Relaxed structures from a DFT study of Si at the coincidence interface of Rh(111) with Si-terminated 3C-SiC(111)

They can include metastable forms and reference structures, such as a clean host or a free molecule. Learned potentials proposed many of the starting structures, and made any amorphous part.

A periodic cell (Rh107Si), relaxed in r2SCAN:
108
Lattice="11.4019 0 0 0 11.4019 0 0 0 11.4019" pbc="T T T"
Rh 0 -0.001 0
Rh 3.8 0 0
Si 7.601 0 0
Rh 1.9 1.901 0
Rh 5.72 1.88 -0.001
Rh 9.481 1.879 0
Rh 0.004 3.805 0
Rh 3.796 3.806 0
Rh 7.6 3.8 0
Rh 1.9 5.701 0
Rh 5.7 5.701 0
Rh 9.501 5.701 0
Rh 0.003 7.596 0.001
Rh 3.796 7.597 0
Rh 7.601 7.601 0
Rh 1.899 9.5 0
Rh 5.72 9.522 0
Rh 9.481 9.521 0.001
Rh 1.9 0 1.9
Rh 5.721 -0.001 1.88
Rh 9.482 0 1.881
Rh 3.805 1.899 1.9
Rh 7.6 1.88 1.881
Rh 11.398 1.901 1.9
Rh 1.9 3.8 1.903
Rh 5.701 3.796 1.9
Rh 9.501 3.796 1.9
Rh 0 5.7 1.903
Rh 3.801 5.7 1.903
Rh 7.601 5.701 1.9
Rh 1.9 7.601 1.903
Rh 5.701 7.605 1.9
Rh 9.502 7.605 1.901
Rh 3.804 9.502 1.9
Rh 7.601 9.521 1.881
Rh 11.397 9.501 1.9
Rh 0.004 0 3.805
Rh 3.796 0 3.805
Rh 7.6 0 3.801
Rh 1.9 1.902 3.8
Rh 5.701 1.899 3.797
Rh 9.5 1.9 3.797
Rh 3.803 3.798 3.799
Rh 7.6 3.805 3.805
Rh 11.399 3.798 3.799
Rh 1.9 5.7 3.802
Rh 5.698 5.701 3.8
Rh 9.503 5.7 3.801
Rh 3.803 7.603 3.799
Rh 7.601 7.596 3.805
Rh 11.399 7.603 3.799
Rh 1.9 9.499 3.8
Rh 5.701 9.502 3.797
Rh 9.501 9.502 3.797
Rh 1.9 0 5.701
Rh 5.7 -0.001 5.701
Rh 9.502 0 5.701
Rh -0.001 1.902 5.701
Rh 3.8 1.902 5.701
Rh 7.601 1.901 5.701
Rh 1.9 3.801 5.701
Rh 5.698 3.8 5.701
Rh 9.503 3.8 5.701
Rh 0 5.7 5.701
Rh 3.799 5.701 5.701
Rh 7.601 5.701 5.701
Rh 1.9 7.6 5.701
Rh 5.698 7.601 5.701
Rh 9.503 7.601 5.701
Rh -0.001 9.499 5.701
Rh 3.8 9.499 5.701
Rh 7.6 9.501 5.701
Rh 0.004 0 7.597
Rh 3.796 -0.001 7.598
Rh 7.601 0 7.601
Rh 1.9 1.902 7.602
Rh 5.701 1.899 7.606
Rh 9.5 1.9 7.606
Rh 3.802 3.798 7.603
Rh 7.6 3.806 7.597
Rh 11.399 3.798 7.603
Rh 1.9 5.701 7.6
Rh 5.698 5.701 7.601
Rh 9.503 5.7 7.602
Rh 3.802 7.604 7.603
Rh 7.601 7.596 7.597
Rh 11.399 7.603 7.603
Rh 1.899 9.499 7.602
Rh 5.701 9.501 7.605
Rh 9.501 9.502 7.605
Rh 1.9 -0.001 9.502
Rh 5.719 -0.001 9.521
Rh 9.481 0 9.522
Rh 3.804 1.9 9.502
Rh 7.6 1.88 9.521
Rh 11.397 1.899 9.502
Rh 1.899 3.8 9.5
Rh 5.7 3.797 9.502
Rh 9.501 3.796 9.502
Rh 3.8 5.701 9.499
Rh 7.6 5.701 9.502
Rh 11.401 5.701 9.499
Rh 1.899 7.601 9.499
Rh 5.701 7.606 9.502
Rh 9.501 7.605 9.502
Rh 3.804 9.501 9.502
Rh 7.601 9.521 9.522
Rh 11.397 9.502 9.502

A periodic cell (Rh108Si), relaxed in r2SCAN:
109
Lattice="11.4019 0 0 0 11.4019 0 0 0 11.4019" pbc="T T T"
Rh 7.599 7.603 0
Si 1.898 1.901 1.9
Rh 4.084 1.901 1.9
Rh 7.599 1.901 1.9
Rh 11.115 1.902 1.9
Rh 5.733 3.847 1.9
Rh 9.466 3.848 1.9
Rh 1.898 4.087 1.9
Rh 3.843 5.735 1.899
Rh 7.6 5.71 1.9
Rh 11.355 5.736 1.901
Rh 1.898 7.602 1.9
Rh 5.707 7.602 1.9
Rh 9.491 7.603 1.9
Rh 3.844 9.469 1.899
Rh 7.599 9.494 1.9
Rh 11.355 9.469 1.901
Rh 1.899 11.117 1.9
Rh 5.732 11.357 1.9
Rh 9.466 11.357 1.9
Rh 5.733 1.901 3.845
Rh 9.467 1.901 3.846
Rh 3.81 3.813 3.811
Rh 7.599 3.812 3.81
Rh 11.388 3.813 3.813
Rh 1.898 5.735 3.845
Rh 5.708 5.711 3.808
Rh 9.491 5.711 3.809
Rh 3.808 7.602 3.81
Rh 7.599 7.602 3.8
Rh 11.39 7.602 3.81
Rh 1.898 9.469 3.845
Rh 5.708 9.493 3.808
Rh 9.491 9.493 3.809
Rh 3.81 11.392 3.812
Rh 7.599 11.393 3.81
Rh 11.388 11.392 3.811
Rh 1.899 1.901 4.085
Rh 3.843 1.901 5.734
Rh 7.599 1.901 5.709
Rh 11.354 1.902 5.734
Rh 1.898 3.847 5.734
Rh 5.708 3.809 5.71
Rh 9.491 3.81 5.71
Rh 3.806 5.711 5.71
Rh 7.599 5.706 5.704
Rh 11.391 5.712 5.711
Rh 1.898 7.602 5.709
Rh 5.703 7.602 5.704
Rh 9.496 7.603 5.704
Rh 3.806 9.493 5.71
Rh 7.599 9.499 5.704
Rh 11.392 9.494 5.71
Rh 1.898 11.358 5.734
Rh 5.707 11.395 5.71
Rh 9.49 11.395 5.71
Rh 7.599 0 7.601
Rh 1.898 1.901 7.601
Rh 5.707 1.902 7.601
Rh 9.492 1.901 7.601
Rh 3.808 3.811 7.601
Rh 7.599 3.803 7.601
Rh 11.39 3.811 7.601
Rh 1.899 5.71 7.601
Rh 5.702 5.705 7.601
Rh 9.496 5.706 7.601
Rh 3.799 7.601 7.601
Rh 7.599 7.603 7.601
Rh 11.4 7.604 7.601
Rh 1.898 9.495 7.601
Rh 5.702 9.499 7.6
Rh 9.496 9.499 7.601
Rh 3.808 11.394 7.601
Rh 11.39 11.393 7.601
Rh 3.844 1.901 9.468
Rh 7.599 1.902 9.492
Rh 11.355 1.902 9.467
Rh 1.898 3.847 9.468
Rh 5.708 3.81 9.492
Rh 9.491 3.809 9.492
Rh 3.807 5.711 9.492
Rh 7.599 5.706 9.498
Rh 11.392 5.712 9.492
Rh 1.898 7.603 9.493
Rh 5.703 7.602 9.497
Rh 9.496 7.603 9.498
Rh 3.808 9.493 9.491
Rh 7.599 9.499 9.498
Rh 11.392 9.494 9.492
Rh 1.898 11.358 9.468
Rh 5.708 11.395 9.492
Rh 9.49 11.395 9.492
Rh 1.898 1.902 11.116
Rh 5.732 1.902 11.356
Rh 9.466 1.902 11.357
Rh 3.81 3.813 11.39
Rh 7.599 3.811 11.392
Rh 11.389 3.813 11.39
Rh 1.899 5.736 11.357
Rh 5.708 5.711 11.393
Rh 9.491 5.712 11.393
Rh 3.808 7.602 11.392
Rh 11.39 7.603 11.392
Rh 1.899 9.47 11.356
Rh 5.708 9.493 11.393
Rh 9.491 9.494 11.394
Rh 3.811 11.392 11.389
Rh 7.599 11.393 11.392
Rh 11.388 11.392 11.391

A periodic cell (C36Rh83Si37), relaxed in r2SCAN with the first 30 atoms held:
156
Lattice="8.0618 4.6545 0 -8.0618 4.6545 0 0 0 25.4217" pbc="T T T"
Si -5.378 3.107 21.382
Si -0.003 3.106 21.382
Si 5.372 3.107 21.382
Si -2.696 4.651 21.382
Si 2.679 4.651 21.382
Si 8.053 4.651 21.382
Si -5.375 6.2 21.382
Si 0 6.201 21.382
Si 5.374 6.201 21.382
C -4.483 4.653 21.872
C 0.892 4.653 21.872
C 6.267 4.653 21.872
C 0.892 1.55 22.005
C -1.796 3.102 22.023
C 3.579 3.101 22.023
C -1.795 6.204 22.005
C 3.579 6.204 22.005
C 0.892 7.756 22.023
Rh -3.145 2.312 23.864
Rh -0.437 2.327 23.864
Rh 2.23 2.311 23.864
Rh -7.18 4.664 23.864
Rh -4.483 4.653 23.932
Rh -1.805 4.665 23.864
Rh 0.892 4.653 23.932
Rh 3.57 4.665 23.864
Rh 6.267 4.653 23.932
Rh -3.124 6.982 23.864
Rh -0.458 6.966 23.864
Rh 2.251 6.982 23.864
Rh 0.891 1.552 0.593
Rh -1.796 6.207 0.593
Rh 3.579 6.207 0.593
Rh -1.8 1.565 0.653
Rh -5.836 3.868 0.654
Rh -3.125 3.876 0.654
Rh -0.462 3.869 0.652
Rh 2.249 3.876 0.652
Rh 4.912 3.868 0.654
Rh -4.488 6.219 0.654
Rh 0.888 6.218 0.652
Rh -0.437 8.53 0.654
Rh -0.451 0.776 2.816
Rh -4.481 3.103 2.816
Rh -1.796 3.103 2.847
Rh 0.891 3.102 2.817
Rh 3.579 3.103 2.847
Rh -5.829 5.43 2.816
Rh -3.14 5.434 2.816
Rh -0.453 5.433 2.818
Rh 2.237 5.431 2.818
Rh 4.923 5.432 2.815
Rh -1.796 7.758 2.815
Rh 0.892 7.758 2.847
Rh -3.14 2.33 5.02
Rh -0.455 2.324 5.016
Rh 2.234 2.33 5.013
Rh -7.169 4.657 5.02
Rh -4.483 4.656 5.021
Rh -1.794 4.658 5.013
Rh 0.891 4.656 5.017
Rh 3.584 4.658 5.016
Rh 6.265 4.656 5.023
Rh -3.14 6.982 5.02
Rh -0.455 6.988 5.016
Rh 2.235 6.982 5.013
Rh -1.784 1.548 7.218
Rh 0.891 1.532 7.196
Rh -5.827 3.884 7.209
Rh -3.142 3.883 7.207
Rh -0.459 3.887 7.192
Rh 2.234 3.874 7.191
Rh 4.922 3.896 7.22
Rh -4.483 6.208 7.207
Rh -1.816 6.221 7.196
Rh 0.898 6.212 7.192
Rh 3.598 6.22 7.196
Rh -0.464 8.53 7.22
Rh -0.467 0.781 9.444
Rh -4.481 3.121 9.405
Rh -1.801 3.098 9.376
Rh 0.891 3.104 9.353
Rh 3.588 3.107 9.377
Rh -5.816 5.424 9.407
Rh -3.155 5.429 9.406
Rh -0.456 5.434 9.356
Rh 2.237 5.436 9.356
Rh 4.927 5.421 9.443
Rh -1.788 7.771 9.441
Rh 0.885 7.77 9.377
Si 0.891 4.659 11.279
Rh -3.117 2.309 11.585
Rh 2.25 2.303 11.568
Rh -0.374 2.495 11.607
Rh 3.401 4.646 11.609
Rh -7.203 4.651 11.584
Rh -1.832 4.66 11.567
Rh -0.352 6.837 11.61
Rh -3.13 7.017 11.584
Rh 2.253 7.015 11.567
Rh -4.484 4.659 11.734
Rh 6.265 4.659 11.771
Si -2.719 1.601 13.807
Si 2.656 1.598 13.804
Si -8.008 4.654 13.807
Si -2.637 4.654 13.805
Si -2.72 7.707 13.808
Si 2.657 7.71 13.805
Si -0.021 3.07 13.852
Si 2.721 4.655 13.852
Si -0.024 6.237 13.852
C 6.267 4.654 14.344
C -4.482 4.654 14.354
C 0.892 4.654 14.418
C 0.894 1.548 14.512
C -1.797 3.103 14.512
C 3.579 3.1 14.512
C -1.798 6.205 14.512
C 3.581 6.208 14.512
C 0.894 7.758 14.512
Si -4.483 4.654 16.321
Si 0.892 4.654 16.336
Si 6.266 4.654 16.317
Si 0.895 1.55 16.376
Si -1.797 3.104 16.377
Si 3.578 3.1 16.377
Si -1.798 6.203 16.377
Si 3.579 6.208 16.376
Si 0.895 7.757 16.377
C -0.906 1.539 16.97
C -3.594 3.114 16.975
C 1.783 3.109 16.983
C -6.26 4.654 16.975
C -0.891 4.654 16.983
C 4.488 4.654 16.969
C -3.594 6.193 16.975
C 1.784 6.198 16.983
C -0.906 7.767 16.97
Si -0.904 1.542 18.864
Si -3.592 3.11 18.867
Si 1.784 3.107 18.868
Si -6.264 4.653 18.867
Si -0.893 4.654 18.868
Si 4.484 4.654 18.863
Si -3.592 6.196 18.867
Si 1.785 6.199 18.868
Si -0.904 7.764 18.864
C -2.698 1.563 19.477
C 2.677 1.562 19.481
C -0.012 3.089 19.479
C -8.051 4.652 19.477
C -2.678 4.652 19.481
C 2.699 4.652 19.479
C -0.011 6.218 19.479
C -2.699 7.744 19.477
C 2.676 7.745 19.481

A periodic cell (C36Rh83Si37), relaxed in r2SCAN with the first 30 atoms held:
156
Lattice="8.0618 4.6545 0 -8.0618 4.6545 0 0 0 25.4217" pbc="T T T"
Si -5.378 3.107 21.382
Si -0.003 3.106 21.382
Si 5.372 3.107 21.382
Si -2.696 4.651 21.382
Si 2.679 4.651 21.382
Si 8.053 4.651 21.382
Si -5.375 6.2 21.382
Si 0 6.201 21.382
Si 5.374 6.201 21.382
C -4.483 4.653 21.872
C 0.892 4.653 21.872
C 6.267 4.653 21.872
C 0.892 1.55 22.005
C -1.796 3.102 22.023
C 3.579 3.101 22.023
C -1.795 6.204 22.005
C 3.579 6.204 22.005
C 0.892 7.756 22.023
Rh -3.145 2.312 23.864
Rh -0.437 2.327 23.864
Rh 2.23 2.311 23.864
Rh -7.18 4.664 23.864
Rh -4.483 4.653 23.932
Rh -1.805 4.665 23.864
Rh 0.892 4.653 23.932
Rh 3.57 4.665 23.864
Rh 6.267 4.653 23.932
Rh -3.124 6.982 23.864
Rh -0.458 6.966 23.864
Rh 2.251 6.982 23.864
Rh 0.891 1.552 0.601
Rh -1.794 6.207 0.601
Rh 3.579 6.208 0.601
Rh -1.8 1.564 0.66
Rh -5.836 3.869 0.662
Rh -3.125 3.877 0.661
Rh -0.461 3.869 0.661
Rh 2.251 3.876 0.662
Rh 4.912 3.869 0.663
Rh -4.487 6.221 0.662
Rh 0.888 6.219 0.661
Rh -0.438 8.531 0.661
Rh -0.453 0.777 2.835
Rh -4.482 3.106 2.834
Rh 0.893 3.102 2.828
Rh -5.828 5.433 2.829
Rh -3.137 5.433 2.829
Rh -0.45 5.43 2.835
Rh 2.238 5.433 2.829
Rh 4.921 5.432 2.829
Rh -1.795 7.756 2.828
Rh -1.795 3.103 2.858
Rh 3.579 3.103 2.868
Rh 0.892 7.758 2.859
Rh -3.139 2.326 5.037
Rh -0.448 2.331 5.037
Rh 2.237 2.332 5.04
Rh -7.164 4.66 5.038
Rh -4.482 4.654 5.029
Rh -1.798 4.659 5.037
Rh 0.889 4.658 5.03
Rh 3.581 4.656 5.04
Rh 6.269 4.659 5.03
Rh -3.14 6.984 5.04
Rh -0.456 6.988 5.037
Rh 2.235 6.978 5.039
Rh -1.783 1.549 7.229
Rh 0.887 1.551 7.246
Rh -5.824 3.891 7.229
Rh -3.15 3.876 7.228
Rh -0.452 3.896 7.229
Rh -1.789 6.206 7.246
Rh 0.898 6.204 7.229
Rh 3.58 6.216 7.247
Rh -0.459 8.535 7.228
Rh 2.245 3.868 7.251
Rh 4.906 3.881 7.253
Rh -4.474 6.226 7.25
Rh -0.468 0.758 9.428
Rh -4.491 3.132 9.425
Rh -1.795 3.108 9.388
Rh 0.907 3.114 9.423
Si 3.58 3.108 9.391
Rh -3.153 5.443 9.424
Rh -0.423 5.429 9.427
Rh 2.251 5.393 9.424
Rh 4.924 5.416 9.425
Rh -5.798 5.466 9.422
Rh -1.834 7.768 9.421
Rh 0.892 7.762 9.386
Rh -3.128 2.325 11.584
Rh -0.449 2.346 11.584
Rh 2.268 2.33 11.564
Rh 3.562 4.634 11.567
Rh -7.189 4.655 11.581
Rh -1.806 4.655 11.585
Rh -3.15 7.017 11.563
Rh -0.435 6.971 11.581
Rh 2.244 7.009 11.579
Rh -4.485 4.665 11.761
Rh 0.898 4.662 11.76
Rh 6.267 4.656 11.761
Si -2.718 1.599 13.797
Si 2.661 1.597 13.793
Si -0.034 3.056 13.798
Si 2.734 4.648 13.795
Si -8.012 4.655 13.797
Si -2.637 4.651 13.797
Si -0.034 6.251 13.797
Si -2.722 7.715 13.794
Si 2.657 7.708 13.798
C -4.482 4.651 14.347
C 0.889 4.653 14.348
C 6.267 4.656 14.347
C 0.896 1.552 14.488
C -1.796 3.102 14.498
C 3.578 3.102 14.5
C -1.8 6.208 14.489
C 3.577 6.2 14.489
C 0.891 7.756 14.494
Si -4.483 4.653 16.312
Si 0.891 4.653 16.312
Si 6.266 4.654 16.311
Si 0.893 1.551 16.357
Si -1.796 3.102 16.362
Si 3.579 3.102 16.363
Si -1.797 6.206 16.357
Si 3.578 6.203 16.358
Si 0.891 7.756 16.36
C -0.904 1.54 16.961
C -3.594 3.11 16.961
C 1.78 3.112 16.962
C -6.263 4.654 16.961
C -0.889 4.655 16.961
C 4.487 4.654 16.962
C -3.593 6.194 16.963
C 1.782 6.194 16.961
C -0.906 7.766 16.961
Si -0.903 1.542 18.857
Si -3.592 3.108 18.857
Si 1.782 3.109 18.858
Si -6.266 4.654 18.857
Si -0.892 4.654 18.857
Si 4.483 4.653 18.858
Si -3.591 6.197 18.858
Si 1.783 6.197 18.858
Si -0.905 7.763 18.857
C -2.697 1.563 19.473
C 2.677 1.563 19.473
C -0.012 3.09 19.473
C -8.052 4.652 19.472
C -2.677 4.652 19.473
C 2.697 4.652 19.473
C -0.01 6.217 19.472
C -2.699 7.744 19.473
C 2.675 7.744 19.472

A periodic cell (C36Rh83Si37), relaxed in r2SCAN with the first 30 atoms held:
156
Lattice="8.0618 4.6545 0 -8.0618 4.6545 0 0 0 25.4217" pbc="T T T"
Si -5.378 3.107 21.382
Si -0.003 3.106 21.382
Si 5.372 3.107 21.382
Si -2.696 4.651 21.382
Si 2.679 4.651 21.382
Si 8.053 4.651 21.382
Si -5.375 6.2 21.382
Si 0 6.201 21.382
Si 5.374 6.201 21.382
C -4.483 4.653 21.872
C 0.892 4.653 21.872
C 6.267 4.653 21.872
C 0.892 1.55 22.005
C -1.796 3.102 22.023
C 3.579 3.101 22.023
C -1.795 6.204 22.005
C 3.579 6.204 22.005
C 0.892 7.756 22.023
Rh -3.145 2.312 23.864
Rh -0.437 2.327 23.864
Rh 2.23 2.311 23.864
Rh -7.18 4.664 23.864
Rh -4.483 4.653 23.932
Rh -1.805 4.665 23.864
Rh 0.892 4.653 23.932
Rh 3.57 4.665 23.864
Rh 6.267 4.653 23.932
Rh -3.124 6.982 23.864
Rh -0.458 6.966 23.864
Rh 2.251 6.982 23.864
Rh 0.893 1.551 0.598
Rh -1.795 6.205 0.596
Rh 3.58 6.206 0.597
Rh -1.799 1.564 0.66
Rh -5.836 3.869 0.661
Rh -3.123 3.874 0.663
Rh -0.461 3.867 0.661
Rh 2.25 3.877 0.663
Rh 4.914 3.867 0.659
Rh -4.488 6.218 0.661
Rh 0.889 6.218 0.66
Rh -0.44 8.529 0.664
Rh -0.449 0.776 2.827
Rh -4.479 3.1 2.826
Rh 0.894 3.101 2.828
Rh -5.825 5.43 2.833
Rh -3.135 5.429 2.826
Rh -0.451 5.43 2.827
Rh 2.24 5.434 2.836
Rh 4.924 5.429 2.827
Rh -1.795 7.753 2.832
Rh -1.791 3.101 2.865
Rh 3.58 3.101 2.857
Rh 0.894 7.755 2.856
Rh -3.142 2.328 5.036
Rh -0.451 2.325 5.031
Rh 2.236 2.326 5.037
Rh 3.586 4.65 5.036
Rh -7.165 4.657 5.033
Rh -4.482 4.654 5.034
Rh -1.796 4.661 5.034
Rh 0.892 4.65 5.036
Rh 6.271 4.656 5.037
Rh -3.131 6.981 5.026
Rh -0.447 6.984 5.036
Rh 2.239 6.975 5.029
Rh -1.784 1.554 7.229
Rh -5.83 3.902 7.232
Rh -3.142 3.87 7.223
Rh -0.459 3.887 7.225
Rh 2.231 3.878 7.224
Rh 4.927 3.884 7.227
Rh -4.492 6.191 7.241
Rh 0.908 6.201 7.227
Rh -0.462 8.523 7.226
Rh 0.905 1.543 7.258
Rh -1.795 6.206 7.252
Rh 3.581 6.204 7.252
Rh -0.418 0.756 9.422
Rh -4.505 3.148 9.416
Rh -1.79 3.101 9.388
Rh 0.899 3.091 9.414
Rh 3.573 3.078 9.381
Si -5.757 5.445 9.442
Rh -3.174 5.411 9.423
Rh -0.421 5.429 9.423
Rh 2.237 5.412 9.424
Rh 4.956 5.426 9.426
Rh -1.8 7.771 9.429
Rh 0.915 7.785 9.384
Rh 2.257 2.264 11.547
Rh -3.115 2.303 11.579
Rh -0.432 2.335 11.59
Rh -7.161 4.648 11.579
Rh -1.802 4.636 11.587
Rh 3.564 4.642 11.581
Rh -3.131 6.991 11.589
Rh -0.433 6.956 11.581
Rh 2.249 6.992 11.589
Rh -4.473 4.635 11.695
Rh 0.903 4.649 11.725
Rh 6.276 4.636 11.767
Si -2.721 1.603 13.8
Si 2.653 1.601 13.791
Si -0.035 3.06 13.802
Si -8.013 4.663 13.796
Si -2.643 4.656 13.798
Si 2.736 4.662 13.798
Si -0.033 6.254 13.8
Si -2.722 7.711 13.8
Si 2.656 7.717 13.802
C 0.89 4.658 14.347
C 6.264 4.658 14.342
C -4.485 4.659 14.353
C 0.89 1.557 14.499
C -1.799 3.106 14.5
C 3.574 3.107 14.495
C -1.798 6.207 14.497
C 3.577 6.21 14.498
C 0.888 7.762 14.494
Si -4.485 4.657 16.314
Si 0.891 4.656 16.312
Si 6.265 4.656 16.312
Si 0.89 1.553 16.363
Si -1.798 3.105 16.364
Si 3.576 3.105 16.361
Si -1.798 6.206 16.362
Si 3.578 6.208 16.363
Si 0.889 7.76 16.361
C -0.908 1.542 16.964
C -3.595 3.115 16.966
C 1.779 3.115 16.965
C -6.265 4.656 16.965
C -0.889 4.656 16.964
C 4.486 4.656 16.962
C -3.595 6.198 16.964
C 1.78 6.198 16.962
C -0.908 7.769 16.962
Si -0.905 1.543 18.859
Si -3.593 3.111 18.86
Si 1.782 3.11 18.859
Si -6.267 4.655 18.859
Si -0.892 4.655 18.859
Si 4.483 4.655 18.858
Si -3.592 6.199 18.859
Si 1.782 6.199 18.858
Si -0.905 7.765 18.859
C -2.699 1.564 19.474
C 2.676 1.564 19.474
C -0.013 3.091 19.474
C -8.053 4.653 19.474
C -2.678 4.654 19.474
C 2.697 4.654 19.473
C -0.011 6.219 19.474
C -2.7 7.746 19.474
C 2.674 7.746 19.474

A periodic cell (C36Rh83Si37), relaxed in r2SCAN with the first 30 atoms held:
156
Lattice="8.0618 4.6545 0 -8.0618 4.6545 0 0 0 25.4217" pbc="T T T"
Si -5.378 3.107 21.382
Si -0.003 3.106 21.382
Si 5.372 3.107 21.382
Si -2.696 4.651 21.382
Si 2.679 4.651 21.382
Si 8.053 4.651 21.382
Si -5.375 6.2 21.382
Si 0 6.201 21.382
Si 5.374 6.201 21.382
C -4.483 4.653 21.872
C 0.892 4.653 21.872
C 6.267 4.653 21.872
C 0.892 1.55 22.005
C -1.796 3.102 22.023
C 3.579 3.101 22.023
C -1.795 6.204 22.005
C 3.579 6.204 22.005
C 0.892 7.756 22.023
Rh -3.145 2.312 23.864
Rh -0.437 2.327 23.864
Rh 2.23 2.311 23.864
Rh -7.18 4.664 23.864
Rh -4.483 4.653 23.932
Rh -1.805 4.665 23.864
Rh 0.892 4.653 23.932
Rh 3.57 4.665 23.864
Rh 6.267 4.653 23.932
Rh -3.124 6.982 23.864
Rh -0.458 6.966 23.864
Rh 2.251 6.982 23.864
Rh 0.889 1.557 0.595
Rh -1.799 6.212 0.595
Rh 3.576 6.211 0.595
Rh -1.803 1.569 0.656
Rh -5.84 3.874 0.656
Rh -3.127 3.881 0.657
Rh -0.464 3.873 0.657
Rh 2.246 3.88 0.658
Rh 4.909 3.873 0.658
Rh -4.49 6.223 0.656
Rh 0.884 6.223 0.656
Rh -0.441 8.535 0.658
Rh -0.457 0.786 2.825
Rh -4.489 3.111 2.818
Rh 0.887 3.111 2.823
Rh -5.833 5.442 2.824
Rh -3.143 5.44 2.825
Rh -0.459 5.441 2.82
Rh 2.231 5.443 2.827
Rh 4.916 5.441 2.821
Rh -1.801 7.766 2.82
Rh 0.886 7.766 2.85
Rh -1.801 3.112 2.851
Rh 3.572 3.112 2.853
Rh -3.15 2.343 5.021
Rh -0.459 2.339 5.026
Rh 2.227 2.344 5.031
Rh -7.175 4.674 5.023
Rh -4.49 4.669 5.027
Rh -1.804 4.672 5.022
Rh 0.884 4.667 5.024
Rh 3.572 4.673 5.031
Rh 6.259 4.671 5.024
Rh -3.149 6.993 5.025
Rh -0.464 6.996 5.027
Rh 2.225 6.993 5.023
Rh -1.797 1.574 7.215
Rh 0.885 1.566 7.243
Rh -5.84 3.893 7.191
Rh -3.159 3.892 7.211
Rh -0.475 3.912 7.198
Rh 2.217 3.89 7.213
Rh 4.924 3.912 7.194
Rh -4.489 6.22 7.224
Rh -1.805 6.227 7.232
Rh 0.891 6.215 7.216
Rh 3.571 6.218 7.234
Rh -0.459 8.55 7.209
Rh -0.49 0.785 9.412
Rh -4.5 3.139 9.404
Rh -1.81 3.134 9.384
Rh 0.867 3.142 9.409
Rh 3.572 3.127 9.379
Rh -3.151 5.438 9.415
Rh -0.457 5.453 9.42
Rh 2.215 5.456 9.424
Rh 4.92 5.454 9.421
Rh -1.806 7.799 9.396
Rh 0.889 7.774 9.37
Rh -5.798 5.438 9.458
Si 2.214 2.417 11.289
Rh -3.153 2.36 11.594
Rh -0.423 2.362 11.588
Rh -7.269 4.664 11.562
Rh -1.873 4.672 11.586
Rh 3.518 4.654 11.589
Rh -3.105 7.048 11.555
Rh -0.449 6.99 11.596
Rh 2.241 7.074 11.58
Rh 6.227 4.705 11.705
Rh 0.889 4.657 11.773
Rh -4.689 4.978 11.973
Si -2.714 1.589 13.794
Si -0.036 3.057 13.808
Si -8.015 4.639 13.792
Si -2.617 4.641 13.815
Si 2.738 4.657 13.812
Si -0.032 6.255 13.8
Si -2.704 7.703 13.786
Si 2.66 7.687 13.811
Si -5.37 6.189 13.909
C -4.451 4.604 14.397
C 6.27 4.646 14.361
C 0.893 4.651 14.353
C 0.909 1.547 14.481
C -1.786 3.087 14.511
C 3.576 3.083 14.482
C -1.793 6.201 14.507
C 3.587 6.19 14.511
C 0.896 7.753 14.508
Si -4.471 4.637 16.344
Si 6.27 4.646 16.314
Si 0.893 4.651 16.317
Si 0.897 1.546 16.362
Si -1.79 3.094 16.372
Si 3.582 3.095 16.363
Si -1.791 6.202 16.369
Si 3.584 6.196 16.372
Si 0.894 7.751 16.369
C -0.898 1.532 16.965
C -3.585 3.099 16.979
C 1.785 3.108 16.963
C -6.258 4.649 16.968
C -0.885 4.649 16.968
C 4.49 4.643 16.965
C -3.589 6.189 16.97
C 1.785 6.189 16.969
C -0.902 7.762 16.971
Si -0.899 1.538 18.861
Si -3.587 3.102 18.869
Si 1.785 3.106 18.861
Si 4.486 4.647 18.861
Si -6.264 4.65 18.863
Si -0.888 4.65 18.863
Si -3.588 6.195 18.865
Si 1.785 6.193 18.863
Si -0.902 7.76 18.863
C -2.694 1.556 19.474
C 2.679 1.56 19.474
C -0.009 3.086 19.474
C -8.049 4.649 19.476
C -2.675 4.649 19.476
C 2.7 4.649 19.474
C -0.008 6.214 19.475
C -2.697 7.741 19.476
C 2.677 7.741 19.475
